Relaxed structures from a DFT study of the reaction Si-N + NH3 → Si-NH2 + H-N of one molecule with one Si-N bond in hydrogenated amorphous silicon carbonitride (SiCN:H) with 39% H (modelled as Si36N22C28H54)

They can include metastable forms, forms that only their symmetry keeps from distorting, and reference structures, such as a clean host or a free molecule. Many lattices were held, and may come from another functional. Learned potentials proposed many of the starting structures, and made any amorphous part.

A cell of the film after the reaction (28 C, 57 H, 23 N and 36 Si atoms), relaxed in r2SCAN+rVV10:
144
Lattice="11.5693 0.2679 -0.4327 0.2692 11.4984 0.0281 -0.4302 0.0328 11.6362" pbc="T T T"
H 5.741 6.219 -0.082
C 7.756 11.112 0.119
H 5.679 7.973 0.218
Si 8.708 1.026 0.31
H 8.171 3.441 0.283
N 4.855 3.043 0.397
H 0.323 3.53 0.478
H 0.254 6.319 0.474
C 5.523 6.986 0.672
H 3.35 9.74 0.725
C 0.076 2.503 0.754
Si 3.31 3.772 0.936
H 11.277 8.578 0.868
C 7.911 2.636 0.99
H 10.916 2.829 1.129
H 4.646 10.866 1.064
C 4.925 0.296 1.237
Si 1.654 1.584 1.181
C 0.641 8.877 1.19
Si 0.264 10.72 1.201
Si 3.76 6.854 1.271
H 6.245 6.876 1.485
C 10.066 0.337 1.551
Si 6.17 3.119 1.557
Si 6.856 11.074 1.824
N 1.677 11.499 1.848
H 10.604 1.241 1.876
H 8.476 2.882 1.907
H 6.334 4.544 1.954
C 3.292 5.247 2.038
C 2.793 2.477 2.261
H 3.971 8.993 2.428
H 11.452 6.934 2.509
Si 4.193 1.297 2.6
C 3.385 8.084 2.612
H 4.165 4.998 2.668
Si 1.564 8.494 2.77
N 6.162 9.827 2.877
N 7.678 0.406 2.971
N 5.611 2.242 2.969
H 6.782 9.067 3.163
Si 9.576 11.304 3.227
H 9.522 9.814 3.289
C 0.819 6.937 3.442
Si 2.02 5.518 3.491
Si 2.004 11.382 3.525
H 5.516 6.788 3.821
N 1.346 9.835 3.847
C 3.537 0.124 3.913
Si 1.969 2.692 3.897
N 1.019 4.143 3.902
Si 6.759 1.469 4.003
N 0.92 1.304 4.136
Si 4.18 7.362 4.176
H 7.201 3.653 4.273
Si 5.227 10.42 4.271
H 0.562 7.059 4.505
N 7.594 2.8 4.67
H 5.272 4.366 4.664
H 10.628 5.727 4.665
N 3.214 5.94 4.742
Si 11.415 4.49 4.798
H 1.067 9.573 4.78
N 10.432 11.742 4.793
Si 11.258 1.603 4.902
N 10.367 3.095 4.902
C 5.794 0.416 5.181
H 9.472 8.636 5.274
C 4.631 8.869 5.26
C 3.108 2.791 5.433
Si 4.016 4.496 5.44
Si 4.041 1.088 5.473
H 8.508 5.621 5.623
Si 8.836 3.142 5.801
H 3.751 9.196 5.833
H 8.262 9.762 5.91
H 5.392 8.565 5.996
H 6.393 0.258 6.086
C 9.252 9.328 6.094
H 1.444 10.206 6.246
Si 10.564 10.649 6.235
H 0.741 8.567 6.321
C 8.574 4.878 6.426
N 0.805 4.218 6.668
N 0.621 1.468 6.801
H 1.309 5.095 6.793
C 0.715 9.571 6.769
Si 1.79 2.801 6.869
N 3.69 0.311 6.962
H 7.631 4.907 6.985
H 9.202 8.745 7.02
H 4.401 10.891 7.03
N 4.332 4.817 7.094
H 9.381 5.179 7.105
N 8.402 2.084 7.165
H 7.428 2.398 7.286
H 4.434 5.785 7.379
C 10.524 11.518 7.923
H 5.426 2.671 8.015
H 7.085 10.991 7.969
H 2.355 5.324 8.248
H 1.325 6.743 8.202
Si 4.33 3.627 8.348
H 2.853 8.815 8.299
Si 0.218 0.868 8.361
Si 8.699 0.93 8.424
Si 1.58 9.573 8.422
Si 3.176 0.809 8.512
C 2.718 2.656 8.476
N 7.646 11.333 8.745
C 2.068 6.209 8.807
H 2.959 6.834 8.886
C 1.934 11.317 8.915
H 9.186 8.594 9.262
H 5.48 1.044 9.357
Si 10.814 10.367 9.442
N 0.075 2.176 9.535
H 4.678 4.323 9.608
H 0.188 4.788 9.573
N 0.518 8.9 9.647
C 4.543 0.7 9.796
H 6.568 9.273 9.877
C 9.312 9.386 10.017
Si 1.668 2.732 10.056
H 8.388 2.668 10.084
Si 7.672 10.245 10.134
H 4.972 11.132 10.054
C 8.878 1.687 10.179
H 10.672 6.912 10.234
Si 10.682 1.855 10.442
Si 1.237 5.563 10.352
H 3.095 7.252 10.739
H 3.391 9.456 10.688
Si 1.783 11.284 10.746
H 9.577 8.883 10.953
N 1.929 4.133 11.106
N 0.003 6.647 11.146
C -0.074 11.307 11.105
H 6.229 0.194 11.25
C 2.194 1.413 11.263
Si 1.16 8.398 11.256
C 2.546 9.722 11.342
Si 4.029 1.426 11.448
N 2.366 7.011 11.412

A cell of the film after the reaction (28 C, 57 H, 23 N and 36 Si atoms), relaxed in r2SCAN+rVV10:
144
Lattice="11.5693 0.2679 -0.4327 0.2692 11.4984 0.0281 -0.4302 0.0328 11.6362" pbc="T T T"
C 7.877 11.106 0.019
Si 8.86 0.971 0.246
H 8.298 3.39 0.196
C 5.387 6.775 0.157
N 4.98 2.948 0.332
H 3.635 9.719 0.516
H 0.412 3.423 0.556
H 11.484 8.423 0.617
C 0.216 2.367 0.724
H 0.613 5.305 0.7
C 8.053 2.589 0.912
Si 3.428 3.637 0.874
H 6.181 6.742 0.911
Si 3.707 6.725 0.957
C 0.789 8.816 1.007
Si 1.801 1.464 1.129
H 11.027 2.603 1.071
Si 0.391 10.63 1.097
H 4.797 10.813 1.075
C 5.071 0.256 1.173
Si 6.31 3.067 1.484
C 10.465 11.704 1.483
Si 7.015 11.055 1.738
H 10.717 1.094 1.833
H 8.627 2.853 1.817
H 6.454 4.505 1.838
N 1.835 11.363 1.755
C 3.369 5.154 1.888
C 2.914 2.389 2.225
H 4.166 8.863 2.162
C 3.56 7.968 2.353
H 4.295 5.004 2.474
Si 4.365 1.256 2.551
H 0.098 6.555 2.607
Si 1.749 8.391 2.557
N 6.377 9.775 2.772
N 7.832 0.409 2.895
N 5.78 2.22 2.94
H 7.013 9.019 3.026
Si 9.694 11.2 3.135
H 10.882 3.221 3.154
C 0.973 6.853 3.192
H 9.531 9.714 3.171
Si 2.135 5.432 3.379
Si 2.246 11.232 3.419
H 5.688 6.667 3.566
N 10.435 2.48 3.683
N 1.599 9.675 3.723
C 4.031 11.521 3.845
Si 2.093 2.614 3.889
H 9.47 2.712 3.909
Si 4.361 7.258 3.925
Si 6.93 1.432 3.984
N 1.118 4.097 4.002
N 1.222 1.109 4.113
H 0.611 7.059 4.201
Si 5.44 10.332 4.172
H 7.245 3.567 4.33
Si 11.375 1.417 4.637
N 3.376 5.879 4.574
H 1.482 9.332 4.665
N 10.562 11.546 4.703
N 7.74 2.774 4.757
H 5.454 4.358 4.876
C 5.971 0.343 5.133
C 4.826 8.736 5.063
H 9.483 8.583 5.173
Si 4.197 1.002 5.392
C 3.26 2.721 5.385
Si 4.087 4.487 5.434
H -0.024 6.042 5.433
N 9.991 4.484 5.465
Si 0.092 4.577 5.479
H 9.688 5.433 5.708
H 3.945 9.019 5.66
H 5.582 8.375 5.779
H 7.348 5.701 6.009
H 8.32 9.625 6.011
H 6.548 0.19 6.052
Si 8.609 3.528 6.07
C 9.33 9.201 6.064
H 1.467 10.106 6.123
H 0.789 8.45 6.211
Si 10.645 10.524 6.165
N 0.545 1.56 6.64
C 0.784 9.445 6.677
N 3.767 0.202 6.846
Si 1.911 2.718 6.796
N 1.13 4.243 6.801
C 7.604 4.943 6.761
H 9.379 8.546 6.941
H 4.321 10.721 6.861
H 1.799 5.001 6.956
N 4.121 4.86 7.122
H 6.674 4.59 7.207
N 8.942 2.413 7.354
H 4.358 5.804 7.411
H 8.187 5.433 7.552
H 5.473 2.716 7.785
C 10.607 11.452 7.83
H 9.711 2.895 7.852
H 7.138 11.108 7.873
Si 0.28 0.832 8.205
H 2.903 8.63 8.233
Si 4.353 3.581 8.27
Si 1.659 9.455 8.311
Si 3.292 0.697 8.41
Si 8.836 0.967 8.366
C 2.821 2.513 8.401
N 7.741 11.42 8.628
H 0.352 5.465 8.711
C 2.008 11.24 8.757
H 9.245 8.602 9.131
H 5.559 1.041 9.236
H 10.711 5.014 9.333
H 10.905 6.786 9.283
N 0.186 2.13 9.443
Si 10.912 10.316 9.352
H 4.757 4.185 9.556
N 0.614 8.83 9.58
C 4.661 0.621 9.698
C -0.131 5.563 9.687
H 6.647 9.35 9.704
C 9.382 9.382 9.896
H 5.178 11.07 9.942
Si 1.796 2.636 9.971
Si 7.768 10.287 10.002
C 9.04 1.638 10.136
H 8.556 2.623 10.057
Si 10.84 1.779 10.381
H 3.591 9.41 10.453
Si 1.915 11.222 10.605
H 9.602 8.853 10.83
N 2.015 4.006 11.047
C 0.073 11.237 11.004
Si 1.043 5.452 11.115
H 5.093 5.963 11.108
Si 1.401 8.458 11.121
H 6.362 0.226 11.179
C 2.322 1.321 11.184
H 5.075 7.734 11.219
C 2.79 9.673 11.154
N 2.021 6.86 11.341
Si 4.158 1.336 11.362

A cell of the film with the gas or its products, at a minimum along the reaction's path (28 C, 57 H, 23 N and 36 Si atoms), relaxed in r2SCAN+rVV10:
144
Lattice="11.2074 -0.1609 0 -0.1613 11.5685 -0.4409 -0.002 -0.445 11.0987" pbc="T T T"
C 0.942 8.065 -0.169
C 5.52 8.368 -0.202
Si 3.727 2.119 -0.068
H -0.038 8.555 -0.062
N 6.493 10.974 0.07
N 3.354 3.808 0.161
N 8.089 6.798 0.205
C 5.637 2.321 0.284
Si 7.484 5.184 0.451
N 5.741 5.306 0.457
Si 4.686 6.796 0.512
H 6.384 0.349 0.75
H 10.062 10.909 0.654
H 1.393 7.98 0.812
N 9.075 10.706 0.786
Si 2.86 11.025 0.841
H 8.711 7.208 0.896
Si 4.91 3.926 0.973
Si 5.823 9.72 0.976
H 5.879 1.756 1.193
N 3.222 1.185 1.308
H 2.332 6.399 1.292
H 0.645 11.271 1.427
C 3.233 6.809 1.742
N 4.301 10.21 1.686
H 0.435 2.208 1.854
C 1.429 10.748 1.982
C 8.141 4.541 2.091
H 9.238 4.542 2.115
H 6.717 7.292 2.073
H 3.04 7.837 2.085
N 7.1 9.354 2.086
H 1.132 9.697 2.083
H 7.818 3.499 2.231
N 5.732 7.042 2.185
Si 8.661 10.014 2.339
H 0.759 4.739 2.504
H 3.442 6.238 2.641
H 9.583 8.875 2.625
H 10.421 10.981 2.613
C 4.362 3.597 2.716
H 5.655 6.177 2.719
H 5.31 7.75 2.778
Si 3.54 1.916 2.909
H 3.652 4.38 3.004
H 7.794 5.111 2.961
H 6.758 9.143 3.022
H 5.796 1.199 3.31
Si 0.525 2.543 3.302
N 0.553 4.264 3.378
Si 4.481 10.703 3.359
H 5.166 3.604 3.456
H 1.353 7.242 3.737
C 4.837 0.937 3.778
H 9.469 2.169 3.905
N 8.523 10.887 3.956
C 2.046 1.761 4.073
Si 1.793 -0.149 4.162
N 10.351 1.728 4.172
H 3.976 6.238 4.193
H 5.819 7.325 4.287
N 5.845 10.034 4.346
N 2.994 10.515 4.265
Si 10.257 0.005 4.362
H 7.219 1.882 4.664
C 1.394 6.846 4.761
N 0.265 11.177 4.819
H 5.121 4.694 4.931
Si 0.612 5.134 4.872
H 9.482 5.765 4.873
Si 7.158 11.083 5.05
Si 5.763 8.478 5.168
Si 3.198 6.849 5.27
H 0.803 7.534 5.382
H 8.24 8.275 5.403
C 10.091 5.147 5.545
Si 5.033 1.287 5.59
C 6.887 1.359 5.57
H 9.62 4.161 5.619
Si 2.256 2.558 5.826
N 1.597 4.177 5.93
C 4.032 8.434 5.879
Si 3.408 10.207 5.913
H 7.328 4.553 5.979
H 7.364 6.885 6.112
C 7.409 7.979 6.059
C 4.059 2.648 6.411
Si 4.9 4.387 6.369
H 9.539 1.909 6.505
H 10.065 5.609 6.539
N 4.71 -0.075 6.698
C 6.746 4.163 6.826
C 3.706 5.835 6.849
H 0.205 2.205 6.854
C 7.314 10.659 6.935
Si 0.76 -0.09 6.975
C 1.153 1.71 7.106
Si 7.259 2.357 7.093
C 2.058 10.456 7.152
H 1.621 9.462 7.286
Si 2.087 5.04 7.365
H 10.158 9.735 7.361
C 9.014 1.881 7.466
Si 4.199 7.518 7.472
H 1.106 6.139 7.602
Si 7.226 8.88 7.647
C 10.351 10.792 7.604
H 7.029 4.769 7.695
Si 5.869 -0.166 8.005
N 5.693 8.145 8.09
Si 8.868 0.14 8.194
Si 4.476 2.255 8.23
H 9.571 2.488 8.188
C 6.183 1.596 8.425
H 10.787 10.766 8.618
N 2.066 3.987 8.75
H 0.717 8.793 8.691
Si 1.606 2.296 8.8
N 3.268 8.161 8.816
Si 2.951 11.038 8.755
N 4.691 3.845 8.851
C 4.753 10.609 8.958
H 6.938 6.258 9.17
C 3.144 1.326 9.305
H 8.002 4.026 9.273
H 5.594 4.081 9.251
H 9.151 8.557 9.26
Si 4.811 8.812 9.415
C 8.085 8.815 9.374
H 3.336 6.666 9.651
Si 1.823 8.646 9.664
H 0.486 2.094 9.766
Si 3.373 4.345 9.842
C 8.426 0.466 10.017
Si 7.027 1.847 10.082
C 7.989 3.497 10.235
Si 7.192 7.326 10.169
H 5.145 -0.324 10.256
N 3.636 5.916 10.26
N 2.362 10.205 10.277
H 9.331 0.937 10.44
H 9.047 3.253 10.424
H 0.766 6.612 10.536
Si 8.038 10.411 10.481

A cell of the film with the gas or its products, at a minimum along the reaction's path (28 C, 57 H, 23 N and 36 Si atoms), relaxed in r2SCAN+rVV10:
144
Lattice="11.2074 -0.1609 0 -0.1613 11.5685 -0.4409 -0.002 -0.445 11.0987" pbc="T T T"
C 5.55 8.368 -0.274
C 1.022 7.974 -0.156
Si 3.727 2.168 -0.033
N 8.171 6.84 0.049
H 0.098 8.489 0.144
N 3.38 3.863 0.202
N 6.516 10.98 0.233
C 5.641 2.393 0.304
Si 7.56 5.244 0.334
Si 4.722 6.841 0.384
H 6.223 0.311 0.694
N 5.816 5.447 0.684
H 1.577 7.677 0.729
H 10.038 10.59 0.653
H 8.653 7.28 0.829
N 9.029 10.561 0.775
Si 2.828 11.063 0.831
Si 4.93 3.994 1.043
Si 5.776 9.665 0.995
H 9.536 4.112 1.099
H 5.941 1.821 1.192
N 3.178 1.229 1.309
H 0.608 11.325 1.396
C 8.642 4.447 1.642
N 4.255 10.245 1.644
H 3.114 8.046 1.749
H 0.329 2.271 1.882
C 3.742 7.17 1.911
N 7.031 9.114 2.033
H 1.083 9.738 2.041
C 1.382 10.791 1.955
H 8.178 3.561 2.091
H 3.095 6.307 2.101
Si 8.533 9.896 2.338
H 8.962 5.087 2.464
H 0.241 4.787 2.594
H 6.867 8.271 2.579
H 10.404 10.995 2.589
C 4.313 3.635 2.746
H 9.491 8.799 2.662
H 6.588 5.542 2.815
H 4.336 7.37 2.798
Si 3.458 1.968 2.918
H 3.626 4.448 3.009
H 5.699 1.253 3.306
Si 0.425 2.571 3.337
Si 4.418 10.746 3.318
N 0.47 4.289 3.448
H 5.105 3.62 3.497
N 6.982 5.374 3.743
C 4.744 0.98 3.773
H 1.224 7.25 3.776
H 5.684 7.551 3.831
H 7.674 6.108 3.891
N 8.443 10.875 3.882
H 9.374 2.171 3.951
C 1.961 1.795 4.082
Si 1.723 -0.127 4.15
N 10.258 1.721 4.191
H 3.797 6.141 4.164
N 2.929 10.54 4.237
Si 10.188 -0.008 4.323
N 5.772 10.124 4.278
H 6.215 5.572 4.383
H 7.106 1.949 4.641
C 1.283 6.864 4.806
N 0.198 11.186 4.815
H 4.874 4.641 4.943
Si 0.511 5.15 4.942
Si 5.675 8.515 4.943
Si 7.084 11.117 4.98
H 9.421 5.881 5.075
Si 3.099 6.825 5.249
H 8.132 8.223 5.266
H 0.719 7.569 5.433
C 6.812 1.389 5.539
Si 4.955 1.295 5.589
H 9.488 4.223 5.687
C 10.016 5.182 5.673
Si 2.175 2.567 5.847
H 7.183 4.475 5.848
C 3.985 8.414 5.782
C 7.269 7.985 5.906
Si 3.353 10.198 5.874
N 1.515 4.186 5.974
H 7.211 6.895 6.028
C 3.972 2.641 6.441
Si 4.787 4.377 6.384
H 9.468 1.91 6.478
N 4.639 -0.076 6.694
H 10.044 5.571 6.698
C 6.652 4.17 6.76
H 0.136 2.197 6.907
C 3.624 5.849 6.862
C 7.264 10.688 6.869
Si 0.708 -0.092 6.972
C 1.095 1.71 7.136
Si 7.188 2.375 7.066
C 2.024 10.454 7.152
H 1.575 9.469 7.314
C 8.946 1.894 7.442
Si 2.017 5.053 7.4
Si 4.159 7.543 7.404
H 10.099 9.744 7.361
Si 7.162 8.908 7.524
H 6.984 4.851 7.55
C 10.296 10.8 7.601
H 1.032 6.143 7.659
Si 5.822 -0.156 7.973
N 5.649 8.173 8.014
Si 8.808 0.153 8.173
Si 4.419 2.272 8.244
H 9.508 2.511 8.151
C 6.118 1.603 8.404
H 10.726 10.777 8.618
Si 1.564 2.293 8.83
N 2.018 3.994 8.79
N 3.255 8.155 8.797
H 0.681 8.785 8.753
Si 2.932 11.052 8.76
N 4.642 3.879 8.866
C 4.752 10.622 8.966
H 7.639 4.079 9.068
H 6.922 6.295 9.088
H 5.567 4.107 9.218
H 9.116 8.647 9.163
C 3.118 1.348 9.344
C 8.041 8.868 9.268
Si 4.801 8.815 9.366
H 3.353 6.654 9.647
Si 1.823 8.637 9.684
H 0.448 2.092 9.801
Si 3.324 4.35 9.874
C 8.359 0.486 10.013
Si 6.974 1.883 10.043
H 8.924 3.436 10.027
C 7.835 3.588 10.025
Si 7.222 7.368 10.073
H 5.14 -0.31 10.264
N 3.53 5.929 10.347
N 2.349 10.21 10.273
H 9.267 0.961 10.43
H 0.718 6.615 10.417
Si 7.994 10.418 10.49

A cell of the film with the gas or its products, at a minimum along the reaction's path (28 C, 57 H, 23 N and 36 Si atoms), relaxed in r2SCAN+rVV10:
144
Lattice="11.2074 -0.1609 0 -0.1613 11.5685 -0.4409 -0.002 -0.445 11.0987" pbc="T T T"
C 0.932 8 -0.299
Si 3.642 2.154 -0.073
H -0.031 8.503 -0.116
H 8.953 6.851 -0.041
N 7.946 6.802 0.125
N 3.275 3.844 0.157
C 5.523 2.334 0.329
Si 7.348 5.207 0.534
Si 4.567 6.866 0.455
N 5.626 5.423 0.648
H 10.151 10.4 0.563
N 6.618 10.624 0.631
H 1.422 7.827 0.651
N 9.166 10.312 0.815
Si 2.704 11.065 0.776
Si 4.796 3.969 1.04
Si 5.459 9.427 0.972
H 5.741 1.639 1.149
N 3.061 1.223 1.27
H 0.455 11.137 1.449
H 2.372 6.271 1.452
N 4.079 10.239 1.591
H 6.777 -0.119 1.669
C 3.226 6.877 1.763
H 8.339 7.685 1.801
C 1.329 10.718 1.943
H 0.132 2.206 1.97
H 2.891 7.897 1.987
N 5.606 8.025 2.008
H 1.189 9.638 2.061
C 8.017 4.67 2.197
H 9.112 4.704 2.259
H 7.717 3.631 2.399
H 6.566 7.878 2.352
H 0.684 4.77 2.521
Si 9.076 9.782 2.506
C 4.161 3.628 2.734
H 3.622 6.47 2.686
N 8.284 8.261 2.652
H 4.987 7.977 2.803
H 10.474 9.48 2.844
Si 3.407 1.927 2.884
H 3.407 4.395 2.947
H 10.631 0.05 2.992
H 7.601 5.294 2.999
H 5.706 1.291 3.254
Si 4.418 10.724 3.261
Si 0.373 2.599 3.385
N 0.443 4.317 3.397
H 4.916 3.688 3.52
H 8.597 7.718 3.454
C 4.766 0.965 3.722
H 1.311 7.225 3.689
N 8.57 10.87 3.887
Si 1.7 -0.148 4.121
C 1.934 1.768 4.051
H 5.847 7.211 4.147
N 5.87 10.035 4.136
H 3.962 6.088 4.152
N 2.944 10.556 4.206
Si 10.22 0.193 4.394
H 9.419 2.466 4.396
N 10.282 1.931 4.473
H 7.188 1.915 4.651
C 1.377 6.85 4.72
N 0.197 11.208 4.814
H 5.18 4.662 4.895
Si 0.566 5.165 4.891
H 9.389 5.657 4.919
Si 5.805 8.449 4.949
Si 7.154 11.06 4.944
Si 3.192 6.8 5.168
H 0.846 7.577 5.349
H 8.301 8.341 5.38
C 6.879 1.344 5.538
Si 5.01 1.265 5.551
C 10.082 5.219 5.649
C 4.045 8.409 5.687
Si 2.212 2.552 5.806
Si 3.39 10.186 5.827
N 1.569 4.181 5.908
C 7.425 8.008 5.949
H 9.674 4.251 5.96
H 7.331 4.526 5.999
H 7.413 6.911 5.987
Si 4.902 4.366 6.319
C 4.035 2.633 6.388
H 10.095 5.87 6.531
N 4.716 -0.121 6.64
H 9.566 1.86 6.704
H 0.173 2.209 6.832
C 6.735 4.125 6.831
C 3.704 5.816 6.784
C 7.297 10.66 6.888
Si 0.726 -0.09 6.962
C 1.116 1.711 7.096
Si 7.234 2.317 7.107
C 2.061 10.459 7.1
Si 2.084 5.041 7.329
Si 4.177 7.527 7.306
H 1.613 9.473 7.252
H 10.18 9.724 7.475
C 8.956 1.842 7.612
H 1.124 6.159 7.569
Si 7.186 8.889 7.551
H 7.006 4.718 7.712
C 10.341 10.798 7.662
N 5.64 8.188 7.92
Si 5.852 -0.173 7.969
Si 4.441 2.27 8.225
Si 8.813 0.08 8.287
C 6.135 1.583 8.432
H 9.45 2.47 8.362
N 3.216 8.169 8.644
H 0.662 8.779 8.602
N 2.035 3.986 8.711
H 10.817 10.83 8.66
Si 2.937 11.054 8.724
Si 1.565 2.3 8.777
N 4.653 3.853 8.876
H 6.777 6.224 8.985
C 4.769 10.627 8.968
H 5.567 4.086 9.25
H 9.047 8.505 9.248
Si 4.742 8.817 9.237
C 3.104 1.339 9.288
C 7.973 8.748 9.332
H 7.954 3.954 9.384
H 3.401 6.615 9.504
Si 1.788 8.627 9.55
H 0.452 2.118 9.756
Si 3.307 4.353 9.833
Si 7.032 7.262 10.017
Si 6.914 1.785 10.148
C 8.268 0.303 10.157
N 2.301 10.19 10.198
H 5.186 -0.373 10.315
N 3.48 5.938 10.255
H 0.729 6.581 10.337
C 7.871 3.447 10.356
H 9.153 0.792 10.611
H 8.915 3.203 10.618
C 5.377 7.896 10.651
Si 7.978 10.192 10.65

A cell of the film after the reaction (28 C, 57 H, 23 N and 36 Si atoms), relaxed in r2SCAN+rVV10:
144
Lattice="11.2074 -0.1609 0 -0.1613 11.5685 -0.4409 -0.002 -0.445 11.0987" pbc="T T T"
C 5.471 8.333 -0.296
C 0.917 7.93 -0.234
Si 3.626 2.118 -0.066
H 0.005 8.458 0.082
N 3.244 3.804 0.179
N 8.002 6.786 0.153
N 6.5 10.954 0.214
C 5.527 2.344 0.307
Si 4.571 6.829 0.363
Si 7.358 5.216 0.503
H 10.003 10.203 0.519
H 6.221 0.287 0.568
H 1.459 7.59 0.643
N 5.612 5.426 0.657
N 9.003 10.195 0.717
Si 2.737 11.021 0.792
H 8.629 7.194 0.853
Si 5.679 9.675 0.915
Si 4.779 3.957 1.034
H 5.784 1.762 1.203
N 3.068 1.182 1.28
H 0.471 10.984 1.398
N 4.201 10.236 1.614
H 2.952 8.076 1.698
C 3.6 7.22 1.884
C 1.352 10.633 1.938
H 0.069 2.205 1.959
H 6.932 8.053 1.978
C 7.986 4.568 2.144
H 2.973 6.351 2.116
N 6.909 9.07 2.064
H 1.246 9.554 2.1
H 7.743 3.498 2.232
H 9.073 4.66 2.25
Si 8.796 9.565 2.399
H 0.41 4.744 2.543
C 4.16 3.604 2.732
H 10.266 9.681 2.664
H 4.205 7.458 2.755
N 8.988 7.863 2.836
H 10.617 0.065 2.896
Si 3.355 1.917 2.894
H 3.44 4.397 2.965
H 7.51 5.077 2.992
H 6.519 9.317 3.007
H 8.266 7.224 3.155
H 5.637 1.24 3.263
H 9.869 7.644 3.291
Si 4.351 10.727 3.293
Si 0.274 2.544 3.393
N 0.353 4.268 3.437
H 4.93 3.632 3.504
C 4.692 0.958 3.746
H 1.201 7.205 3.731
H 5.679 7.437 3.823
N 8.437 10.791 3.83
C 1.867 1.741 4.042
Si 1.635 -0.188 4.102
H 3.761 6.087 4.108
N 5.748 10.044 4.227
N 2.878 10.515 4.209
Si 10.123 0.062 4.274
N 10.185 1.821 4.45
H 9.323 2.357 4.373
H 7.101 1.891 4.631
C 1.248 6.828 4.765
N 0.122 11.143 4.761
H 5.078 4.684 4.889
Si 0.459 5.124 4.924
Si 5.632 8.42 4.939
Si 7.102 11.056 4.947
H 9.3 5.674 5.001
Si 3.068 6.769 5.198
H 8.078 8.167 5.248
H 0.701 7.55 5.386
C 6.801 1.332 5.528
Si 4.935 1.257 5.561
C 9.981 5.166 5.696
C 3.938 8.365 5.743
Si 2.136 2.52 5.802
Si 3.31 10.162 5.839
N 1.483 4.146 5.927
H 9.555 4.187 5.936
C 7.225 7.916 5.892
H 7.241 4.52 5.981
H 7.168 6.822 5.988
Si 4.816 4.357 6.309
C 3.961 2.625 6.391
H 9.482 1.882 6.579
H 10.007 5.753 6.622
N 4.619 -0.125 6.653
H 0.11 2.158 6.839
C 6.649 4.12 6.816
C 3.612 5.788 6.804
Si 0.648 -0.139 6.91
C 7.226 10.623 6.856
C 1.058 1.66 7.089
Si 7.169 2.312 7.077
C 1.974 10.412 7.102
H 1.534 9.423 7.26
Si 2.001 4.999 7.35
Si 4.11 7.487 7.366
H 10.072 9.688 7.355
C 8.908 1.841 7.51
Si 7.116 8.832 7.507
H 1.039 6.111 7.607
C 10.262 10.749 7.58
H 6.924 4.718 7.693
Si 5.789 -0.201 7.952
N 5.592 8.111 7.989
Si 8.769 0.08 8.188
Si 4.386 2.252 8.224
H 9.423 2.444 8.267
C 6.085 1.564 8.413
H 10.718 10.743 8.586
N 1.972 3.942 8.737
N 3.19 8.105 8.749
H 0.622 8.757 8.685
Si 2.875 11.009 8.713
Si 1.512 2.243 8.779
N 4.592 3.835 8.896
C 4.695 10.573 8.93
H 6.81 6.187 9.115
H 9.059 8.525 9.142
C 7.983 8.752 9.236
C 3.066 1.302 9.296
H 7.901 4.011 9.317
H 5.513 4.068 9.256
Si 4.733 8.767 9.322
H 3.21 6.605 9.613
Si 1.751 8.596 9.628
H 0.4 2.048 9.755
Si 3.241 4.305 9.856
C 8.323 0.378 10.037
Si 6.922 1.813 10.093
Si 7.143 7.275 10.07
H 5.066 -0.357 10.231
N 2.288 10.163 10.227
C 7.838 3.491 10.282
N 3.391 5.895 10.326
H 0.592 6.594 10.311
H 9.232 0.867 10.436
H 8.892 3.265 10.521
Si 7.982 10.278 10.495
